Relaxed surfaces of CuAu5 (Imm2)

Miller indices refer to the conventional cell with roughly a = 2.8 Å, b = 15.0 Å, c = 4.9 Å. A slab's termination, or an adsorbate's site, needn't be the most stable one. Unless it was free, the lattice is the bulk crystal's, which may come from another functional.

A (010) slab (10 Au and 2 Cu atoms), relaxed in r2SCAN with the first 4 atoms held:
12
Lattice="2.8337 0 0 0 4.8383 0 0 0 26.6192" pbc="T T F"
Au 1.417 4.112 11.8
Au 0 1.675 12.032
Au 1.417 4.094 14.587
Au 0 1.693 14.82
Au 0 1.466 7.183
Au 1.417 3.911 7.269
Cu 0 4.666 9.527
Au 1.417 2.211 9.605
Au 0 4.63 17.014
Cu 1.417 2.247 17.092
Au 0 1.492 19.35
Au 1.417 3.885 19.436
